Relaxed structures from a DFT study of N on O's site in amorphous Ga-Zn oxide (Ga:Zn = 5:1)

They can include metastable forms and reference structures, such as a clean host or a free molecule. Learned potentials proposed many of the starting structures, and made any amorphous part.

A periodic cell (Ga60NO101Zn12, charge -1), relaxed in HSE06:
174
Lattice="12.8299 0 0 0 12.8299 0 0 0 12.8299" pbc="T T T"
Ga 1.126 7.583 0.011
O 9.488 8.496 0.044
Ga 5.469 3.679 0.132
O 10.088 4.666 0.134
O 12.136 6.637 0.236
O 0.108 4.03 0.373
Ga 5.534 6.942 0.405
Ga 11.185 8.209 0.524
O 3.129 3.301 0.592
O 3.733 0.707 0.745
O 0.04 11.646 0.653
Ga 0.25 2.244 0.802
O 4.789 5.271 0.812
O 4.203 8.052 0.931
O 11.416 1.503 0.957
Ga 8.551 4.086 0.951
Ga 7.188 1.295 1.118
Ga 2.96 5.079 1.148
Ga 3.765 11.801 1.051
Ga 11.645 5.069 1.249
O 5.523 11.142 1.162
Ga 8.812 11.411 1.232
O 8.824 2.266 1.299
O 5.892 2.533 1.488
Ga 8.39 8.284 1.467
O 2.764 10.346 1.503
Ga 11.511 12.541 1.478
O 6.867 7.212 1.605
Zn 0.804 10.007 1.738
Ga 3.174 1.953 1.878
O 1.501 7.982 1.87
O 7.96 9.963 2.148
O 7.578 12.619 2.068
O 1.347 1.725 2.234
O 11.228 8.75 2.308
O 10.294 11.475 2.423
O 7.937 4.502 2.576
O 9.129 6.948 2.561
Zn 3.446 8.744 2.555
Zn 10.233 2.235 2.687
O 11.178 3.883 2.688
O 2.223 5.21 2.804
Ga 6.521 11.042 2.821
O 12.114 6.17 2.858
Ga 1.076 6.668 3.105
Zn 6.334 3.455 3.213
Ga 7.4 6.189 3.155
O 12.069 0.445 3.293
O 3.785 2.538 3.462
Ga 10.649 7.405 3.454
O 12.789 10.418 3.475
O 4.534 12.42 3.514
Ga 10.938 10.221 3.631
O 5.359 9.822 3.738
Ga 0.921 0.919 3.908
O 5.948 5.159 3.946
O 9.482 1.123 4.17
O 6.44 1.794 4.207
O 2.772 9.721 4.207
Ga 11.58 4.781 4.288
Ga 4.676 1.213 4.368
Zn 2.124 3.888 4.36
O 4.213 7.35 4.424
O 7.218 11.69 4.528
Ga 7.776 0.617 4.571
O 7.264 7.402 4.589
O 10.031 8.882 4.564
Ga 4.12 10.99 4.571
Ga 1.183 10.633 4.744
O 1.849 12.338 4.709
Ga 10.988 0.276 4.787
O 1.266 7.275 4.782
O 10.591 6.25 4.935
Ga 5.722 8.48 5.025
O 1.347 2.231 5.079
Ga 4.715 5.712 5.12
N 0.381 4.647 5.286
O 10.862 11.37 5.338
O 10.737 3.474 5.445
Ga 2.707 8.238 5.494
Ga 8.546 8.396 5.553
O 3.592 4.372 5.669
Ga 12.604 2.926 5.948
O 12.211 0.956 5.958
O 7.06 9.38 6.043
O 4.06 1.382 6.131
O 1.288 9.657 6.267
O 4.137 11.415 6.348
O 4.384 8.803 6.44
Ga 7.226 11.311 6.388
O 7.5 0.425 6.486
Ga 1.063 5.914 6.492
Zn 2.701 12.798 6.53
Ga 4.29 3.076 6.745
Ga 10.852 6.702 6.665
O 5.379 6.116 6.909
O 2.542 7.006 6.935
O 6.18 3.284 6.994
O 9.435 7.788 7.065
Ga 10.182 3.727 7.211
O 12.567 7.197 7.222
O 8.81 10.676 7.195
Ga 10.529 11.218 7.168
Ga 7.323 1.892 7.547
O 8.373 5.335 7.544
Ga 0.214 8.938 7.523
O 11.843 2.742 7.691
Ga 6.647 5 7.664
O 1.203 12.336 7.745
Ga 12.5 0.695 7.817
Ga 4.604 10.209 7.798
O 9.013 2.481 7.922
O 10.852 5.329 7.903
Ga 4.159 7.226 7.854
O 11.496 9.861 8.014
O 1.196 4.726 8.086
O 6.362 10.819 8.06
O 10.906 12.697 8.195
Ga 7.791 9.632 8.438
O 3.88 3.369 8.547
Ga 8.982 6.676 8.743
O 7.466 7.87 8.972
O 4.562 8.666 8.952
O 1.266 9.233 8.994
Ga 1.659 11.018 8.982
O 3.5 11.257 9.043
O 6.443 1.638 9.226
Zn 0.054 3.419 9.17
Ga 2.658 4.721 9.161
Zn 9.903 1.276 9.251
O 0.236 1.462 9.438
Zn 12.056 6.242 9.36
O 3.52 6.293 9.388
O 6.316 4.627 9.502
O 10.552 7.502 9.529
Ga 10.621 9.295 9.61
Ga 5.338 3.075 9.664
O 8.939 9.999 9.833
Zn 2.217 7.706 9.998
O 8.765 12.748 10.115
Zn 5.922 8.129 10.24
O 8.964 5.435 10.354
O 3.06 0.918 10.521
O 11.966 4.522 10.542
O 0.72 6.559 10.514
Ga 7.119 0.532 10.588
O 0.927 11.629 10.628
Ga 4.001 12.151 10.588
Ga 1.194 0.624 10.688
O 1.983 3.846 10.691
O 10.009 2.457 10.849
O 11.109 10.528 10.933
O 5.811 12.118 10.916
Ga 7.254 5.33 10.967
Ga 10.235 4.252 11.115
Ga 9.363 11.323 11.173
O 4.741 2.994 11.389
O 6.21 6.704 11.533
Ga 0.721 5.011 11.617
Ga 2.907 2.483 11.705
O 2.286 8.556 11.724
O 5.446 9.294 11.729
Ga 12.662 10.768 11.883
O 3.554 11.191 12.066
O 7.48 1.274 12.171
O 1.232 1.633 12.2
Ga 6.192 10.846 12.279
Zn 9.675 1.417 12.428
O 7.99 10.937 12.389
O 7.212 4.242 12.461
Ga 3.693 9.354 12.504
O 1.985 5.921 12.72
O 12.724 9.119 12.73
O 10.031 12.31 12.817
